Relaxed surfaces of V4S7Ga2 (R3m)

Miller indices refer to the conventional cell with roughly a = 3.6 Å, c = 63.5 Å. A slab's termination, or an adsorbate's site, needn't be the most stable one. Unless it was free, the lattice is the bulk crystal's, which may come from another functional.

A (0001) slab (4 Ga, 14 S and 8 V atoms), relaxed in r2SCAN:
26
Lattice="3.6659 0 0 0 6.1583 0 0 0 32.2427" pbc="T T F"
S 0 0.079 7.28
S 1.833 3.159 7.28
Ga 0 2.151 8.306
Ga 1.833 5.231 8.306
S 0 2.178 10.515
S 1.833 5.257 10.515
V 1.833 1.179 11.808
V 0 4.258 11.808
S 0 0.19 13.262
S 1.833 3.269 13.262
V 1.833 1.183 14.685
V 0 4.262 14.685
S 0 2.182 16.121
S 1.833 5.261 16.121
V 1.833 1.183 17.558
V 0 4.262 17.558
S 0 0.19 18.981
S 1.833 3.269 18.981
V 1.833 1.179 20.435
V 0 4.258 20.435
S 0 2.178 21.728
S 1.833 5.257 21.728
Ga 0 2.151 23.937
Ga 1.833 5.231 23.937
S 0 0.079 24.963
S 1.833 3.159 24.963
